Relaxed structures: Fm-3m K2S(111) on P63/mmc MoSe2(0001)

3 cells of K2S(111) on 7 of MoSe2(0001), with [1-21] along [5-4-10]; the film is strained by −2.9% and −2.9% in the plane and +2.9% along its normal. The learned potential PET-MAD placed the film on the substrate, for up to three pairs of terminations. DFT then relaxed up to 6 Å on each side of the interface, with the rest of the substrate held and the rest of the film rigid, and the same atoms of each slab alone.

The interface (30 K, 28 Mo, 15 S and 56 Se atoms), relaxed in r2SCAN+rVV10:
129
Lattice="-1.655 8.5995 0 -6.6199 -5.733 0 0 0 60.48" pbc="T T F"
Se -6.615 -1.911 7.267
Se -3.305 -1.911 7.267
Se -4.96 0.955 7.267
Se -1.65 0.955 7.267
Se -6.615 3.822 7.267
Se -3.305 3.822 7.267
Se -1.65 6.688 7.267
Mo -6.617 -3.823 8.921
Mo -4.962 -0.956 8.921
Mo -1.652 -0.956 8.921
Mo -6.617 1.91 8.921
Mo -3.307 1.91 8.921
Mo -4.962 4.777 8.921
Mo -1.652 4.777 8.921
Se -6.617 -1.912 10.57
Se -3.307 -1.912 10.57
Se -4.962 0.954 10.57
Se -1.653 0.954 10.57
Se -6.617 3.821 10.57
Se -3.308 3.821 10.57
Se -1.653 6.687 10.57
Se -6.62 -3.822 13.855
Se -4.965 -0.955 13.855
Se -1.655 -0.956 13.855
Se -6.62 1.911 13.855
Se -3.31 1.911 13.855
Se -4.965 4.777 13.855
Se -1.655 4.777 13.855
Mo -6.62 -1.911 15.514
Mo -3.31 -1.911 15.514
Mo -4.965 0.956 15.514
Mo -1.655 0.955 15.514
Mo -6.62 3.822 15.514
Mo -3.31 3.822 15.514
Mo -1.655 6.689 15.514
Se -6.62 -3.822 17.174
Se -4.965 -0.955 17.174
Se -1.655 -0.956 17.174
Se -6.62 1.911 17.174
Se -3.31 1.911 17.174
Se -4.965 4.777 17.174
Se -1.655 4.777 17.174
Se -6.62 -1.911 20.418
Se -3.31 -1.911 20.418
Se -4.965 0.956 20.418
Se -1.655 0.955 20.418
Se -6.62 3.822 20.418
Se -3.31 3.822 20.418
Se -1.655 6.689 20.418
Mo -6.62 -3.822 22.077
Mo -4.965 -0.955 22.077
Mo -1.655 -0.956 22.077
Mo -6.62 1.911 22.077
Mo -3.31 1.911 22.077
Mo -4.965 4.777 22.077
Mo -1.655 4.777 22.077
Se -6.62 -1.911 23.736
Se -3.31 -1.911 23.736
Se -4.965 0.956 23.736
Se -1.655 0.955 23.736
Se -6.62 3.822 23.736
Se -3.31 3.822 23.736
Se -1.655 6.689 23.736
Se -6.616 -3.813 26.97
Se -4.96 -0.956 26.969
Se -1.649 -0.95 26.966
Se -6.616 1.918 26.969
Se -3.299 1.915 26.969
Se -4.955 4.785 26.968
Se -1.647 4.782 26.97
Mo -6.615 -1.907 28.633
Mo -3.301 -1.905 28.624
Mo -4.956 0.954 28.619
Mo -1.645 0.955 28.628
Mo -6.615 3.835 28.623
Mo -3.299 3.828 28.626
Mo -1.657 6.692 28.625
Se -6.611 -3.816 30.293
Se -1.649 -0.951 30.295
Se -4.961 -0.948 30.286
Se -6.61 1.922 30.257
Se -3.31 1.911 30.274
Se -4.955 4.777 30.279
Se -1.648 4.784 30.294
K -3.734 -2.316 33.345
K -2.047 2.452 33.364
K -7.07 1.456 33.457
S -4.834 3.398 34.519
S -6.485 -1.389 34.563
S -1.536 -0.422 34.555
K -5.932 -4.247 35.67
K -4.279 0.535 35.669
K -2.645 5.298 35.676
K -6.488 -1.384 37.769
K -1.525 -0.427 37.768
K -4.835 3.392 37.76
S -5.938 -4.251 38.911
S -4.283 0.526 38.911
S -2.628 5.304 38.911
K -3.731 -2.339 40.042
K -7.041 1.483 40.042
K -2.076 2.438 40.042
K -5.937 -4.25 42.155
K -4.282 0.527 42.155
K -2.627 5.305 42.155
S -3.731 -2.34 43.285
S -7.041 1.482 43.285
S -2.076 2.437 43.285
K -6.489 -1.384 44.415
K -1.524 -0.428 44.415
K -4.834 3.394 44.415
K -3.73 -2.339 46.529
K -7.04 1.483 46.529
K -2.075 2.438 46.529
S -6.49 -1.385 47.659
S -1.525 -0.429 47.659
S -4.835 3.393 47.659
K -5.938 -4.251 48.768
K -4.283 0.526 48.768
K -2.628 5.303 48.768
K -6.499 -1.396 50.863
K -1.534 -0.44 50.863
K -4.844 3.382 50.863
S -5.949 -4.262 52.009
S -4.294 0.515 52.009
S -2.639 5.293 52.009
K -3.741 -2.348 53.159
K -7.05 1.474 53.159
K -2.086 2.429 53.159

The strained slab of Fm-3m K2S(111) alone (30 K and 15 S atoms), relaxed in r2SCAN+rVV10:
45
Lattice="-1.655 8.5995 0 -6.6199 -5.733 0 0 0 33.6" pbc="T T F"
K -3.741 -2.343 6.923
K -7.053 1.475 6.935
K -2.085 2.434 6.921
S -6.499 -1.392 8.08
S -1.535 -0.435 8.079
S -4.843 3.388 8.077
K -5.943 -4.26 9.229
K -4.291 0.524 9.232
K -2.637 5.297 9.231
K -6.487 -1.391 11.317
K -1.525 -0.434 11.314
K -4.834 3.39 11.311
S -5.938 -4.257 12.432
S -4.283 0.521 12.432
S -2.628 5.298 12.432
K -3.731 -2.345 13.562
K -7.041 1.477 13.562
K -2.076 2.433 13.562
K -5.937 -4.255 15.675
K -4.282 0.522 15.675
K -2.627 5.3 15.675
S -3.731 -2.345 16.806
S -7.041 1.476 16.806
S -2.076 2.432 16.806
K -6.489 -1.389 17.936
K -1.524 -0.434 17.936
K -4.834 3.388 17.936
K -3.731 -2.344 20.049
K -7.04 1.478 20.049
K -2.076 2.433 20.049
S -6.49 -1.39 21.18
S -1.525 -0.434 21.18
S -4.835 3.388 21.18
K -5.938 -4.257 22.288
K -4.283 0.521 22.288
K -2.628 5.298 22.288
K -6.499 -1.401 24.384
K -1.534 -0.445 24.384
K -4.844 3.377 24.384
S -5.949 -4.267 25.53
S -4.294 0.51 25.53
S -2.639 5.288 25.53
K -3.741 -2.354 26.679
K -7.051 1.468 26.679
K -2.086 2.424 26.679
